Relaxed point defects in Ga3In2P3Te3 (Cm)

Each is one defect in a periodic cell, named by the atoms that it adds and removes. Nearby atoms may have rearranged, and its site needn't be the most stable one. Unless it was free, the lattice is the bulk crystal's, which may come from another functional.

Te in place of one P atom (Ga30In20P29Te31, charge +1), relaxed in r2SCAN:
110
Lattice="4.8186 -12.4065 6.8128 -4.8186 -12.4065 -6.8128 12.9659 6.2032 -6.6732" pbc="T T T"
Te 8.267 -6.204 -11.32
P 4.52 -8.167 -11.163
In 6.923 -8.464 -10.319
Te 0.087 -12.408 -7.801
Te 3.63 -6.202 -7.766
Te 7.187 -12.411 -7.74
Te 10.776 -6.205 -7.662
Te 3.342 -10.485 -7.578
Te 10.463 -14.337 -7.536
Te 10.463 -10.493 -7.518
Te 6.885 -8.129 -7.517
Te 6.885 -4.286 -7.517
Te 10.463 -1.921 -7.523
Te 10.463 1.924 -7.529
Ga -1.257 -10.385 -6.805
Ga 2.284 -8.224 -6.753
Ga 9.383 -16.585 -6.715
Ga 5.824 -14.424 -6.726
Ga 12.95 -14.418 -6.687
Ga 5.822 -10.411 -6.71
Ga 12.959 -10.386 -6.667
Ga 9.399 -8.244 -6.694
Ga 9.399 -4.168 -6.694
Ga 5.82 -2.003 -6.712
Ga 12.957 -2.028 -6.671
Ga 12.951 2.004 -6.686
P 6.006 -18.613 -4.585
P 2.46 -12.402 -4.611
P -1.099 -6.201 -4.636
P 6.023 -6.199 -4.572
P 9.567 -12.397 -4.549
P 13.124 -6.203 -4.528
P 9.563 -0.008 -4.549
P 2.306 -16.685 -4.402
P 9.338 -16.647 -4.351
P -1.208 -14.384 -4.435
P 5.824 -14.344 -4.369
P 5.848 -10.465 -4.359
P -1.21 -10.426 -4.439
P 2.31 -8.127 -4.399
P 2.294 -4.263 -4.399
P 5.843 -1.942 -4.361
P 12.979 -14.285 -4.325
P 12.965 -10.441 -4.312
P 9.403 -8.142 -4.343
P 9.407 -4.263 -4.342
P 12.963 -1.964 -4.315
P 12.982 1.877 -4.325
Ga 1.027 -18.614 -3.719
In -2.305 -16.614 -3.699
In 4.797 -16.608 -3.663
In 1.292 -14.43 -3.692
Ga -2.266 -12.405 -3.664
Ga 4.577 -12.401 -3.685
In 1.288 -10.378 -3.69
In -2.306 -8.196 -3.703
In 4.805 -8.205 -3.664
Ga 1.027 -6.199 -3.72
Ga 8.144 -6.201 -3.655
In 4.792 -4.197 -3.666
Ga 4.572 -0.006 -3.691
Ga 8.111 -18.61 -3.64
In 8.307 -14.379 -3.643
Ga 11.691 -12.364 -3.632
In 8.348 -10.393 -3.633
In 11.906 -8.198 -3.611
In 11.907 -4.207 -3.609
In 8.346 -2.013 -3.636
Ga 11.689 -0.042 -3.633
In 8.305 1.973 -3.637
In 11.739 -16.351 -3.506
Te 1.341 -18.606 -1.01
Te 4.893 -12.408 -0.982
Te 1.34 -6.214 -1.013
Te 8.464 -6.211 -0.955
Te 1.074 -22.862 -0.854
Te 12.005 -12.407 -0.926
Te 15.556 -6.203 -0.902
Te 1.075 -1.96 -0.854
Te 4.617 -20.532 -0.803
Te 4.608 -16.684 -0.795
Te 1.056 -14.337 -0.835
Te 8.16 -14.336 -0.775
Te 1.055 -10.486 -0.833
Te 8.163 -10.488 -0.772
Te 4.614 -8.134 -0.801
Te 4.619 -4.288 -0.797
Te 8.159 -1.93 -0.775
Te 11.719 -8.138 -0.747
Te 11.713 -4.272 -0.743
Ga 3.542 -14.425 0.031
Ga 3.543 -10.389 0.027
Ga 3.563 -2.026 0.012
Ga 7.095 -16.591 0.059
Ga 10.647 -10.391 0.087
Ga 7.103 -8.226 0.055
Ga 14.207 -8.229 0.099
Ga 7.111 -4.196 0.056
P 7.272 -12.412 2.199
P 3.719 -6.204 2.178
P 3.548 -14.348 2.387
P 3.55 -10.467 2.384
P 10.642 -10.471 2.443
P 7.107 -8.146 2.411
In 2.5 -16.6 3.087
In 6.052 -14.417 3.087
Ga 2.283 -12.406 3.056
In 6.053 -10.401 3.086
In 2.5 -8.214 3.081
In 9.606 -8.21 3.142

P in place of one Te atom (Ga30In20P31Te29, charge -1), relaxed in r2SCAN:
110
Lattice="4.8186 -12.4065 6.8128 -4.8186 -12.4065 -6.8128 12.9659 6.2032 -6.6732" pbc="T T T"
P 8.265 -6.126 -11.277
P 4.586 -8.14 -11.146
In 7.098 -8.181 -10.424
In 7.092 -4.181 -10.109
Te 0.073 -12.415 -7.821
Te 7.189 -12.403 -7.734
Te 3.674 -6.188 -7.747
Te 10.681 -6.135 -7.699
Te 3.354 -10.47 -7.58
Te 6.9 -8.108 -7.552
P 6.932 -4.232 -7.555
Te 10.466 -14.346 -7.523
Te 10.459 -10.464 -7.525
Te 10.447 -1.958 -7.534
Te 10.459 1.921 -7.515
Ga -1.271 -10.396 -6.782
Ga 2.299 -8.202 -6.756
Ga 9.119 -4.168 -6.786
Ga 5.992 -2.246 -6.818
Ga 9.413 -16.595 -6.651
Ga 5.842 -14.432 -6.726
Ga 5.847 -10.372 -6.727
Ga 12.948 -10.391 -6.664
Ga 9.394 -8.193 -6.706
Ga 12.921 -2.027 -6.676
Ga 12.948 2.017 -6.662
Ga 12.943 -14.441 -6.629
P 6.023 -18.609 -4.557
P 2.452 -12.403 -4.596
P -1.105 -6.201 -4.629
P 6.006 -6.202 -4.596
P 9.572 -12.411 -4.541
P 13.118 -6.202 -4.516
P 9.563 -0.005 -4.537
P 2.29 -16.668 -4.391
P -1.275 -14.337 -4.424
P 5.853 -14.346 -4.368
P -1.274 -10.463 -4.423
P 5.846 -10.463 -4.368
P 2.289 -8.143 -4.396
P 2.295 -4.259 -4.397
P 9.374 -4.258 -4.403
P 5.871 -1.963 -4.438
P 9.443 -16.668 -4.294
P 12.942 -14.37 -4.278
P 12.957 -10.462 -4.31
P 9.397 -8.139 -4.344
P 12.953 -1.941 -4.317
P 12.958 1.951 -4.304
Ga 1.024 -18.611 -3.706
In -2.323 -16.595 -3.719
In 4.797 -16.599 -3.666
In 1.228 -14.411 -3.698
Ga -2.559 -12.4 -3.728
Ga 4.583 -12.407 -3.69
In 1.225 -10.394 -3.697
In -2.34 -8.201 -3.712
In 4.796 -8.201 -3.672
Ga 1.023 -6.198 -3.72
Ga 8.132 -6.185 -3.679
In 4.809 -4.184 -3.688
Ga 4.597 -0.031 -3.739
Ga 8.153 -18.592 -3.642
In 8.36 -14.425 -3.622
Ga 11.703 -12.413 -3.62
In 8.354 -10.401 -3.646
In 11.899 -8.209 -3.613
In 11.867 -4.194 -3.645
In 8.339 -2.025 -3.649
Ga 11.692 0.003 -3.631
In 8.352 2.01 -3.641
Te 1.329 -18.62 -0.994
Te 4.904 -12.415 -0.979
Te 1.327 -6.207 -1.007
Te 8.445 -6.199 -0.961
Te 12.005 -12.436 -0.93
Te 15.563 -6.204 -0.893
Te 1.056 -22.888 -0.82
Te 4.622 -20.548 -0.805
Te 4.62 -16.678 -0.797
Te 8.26 -14.365 -0.763
Te 1.047 -14.339 -0.831
Te 1.056 -10.481 -0.826
Te 8.167 -10.476 -0.773
Te 4.615 -8.141 -0.8
Te 4.614 -4.272 -0.806
Te 1.055 -1.933 -0.822
Te 8.175 -1.937 -0.774
Te 11.725 -8.148 -0.744
Te 11.742 -4.272 -0.747
Ga 3.538 -14.427 0.033
Ga 3.543 -10.394 0.03
Ga 3.546 -2.018 0.031
Ga 7.121 -16.575 0.054
Ga 10.666 -10.422 0.071
Ga 7.104 -8.223 0.061
Ga 14.215 -8.225 0.122
Ga 7.099 -4.184 0.063
P 7.266 -12.408 2.204
P 3.714 -6.203 2.195
P 3.545 -14.347 2.392
P 3.554 -10.466 2.389
P 10.669 -10.473 2.432
P 7.111 -8.144 2.42
In 2.491 -16.605 3.098
In 6.053 -14.415 3.116
Ga 2.277 -12.402 3.072
In 6.059 -10.399 3.128
In 2.489 -8.214 3.094
In 9.62 -8.217 3.141
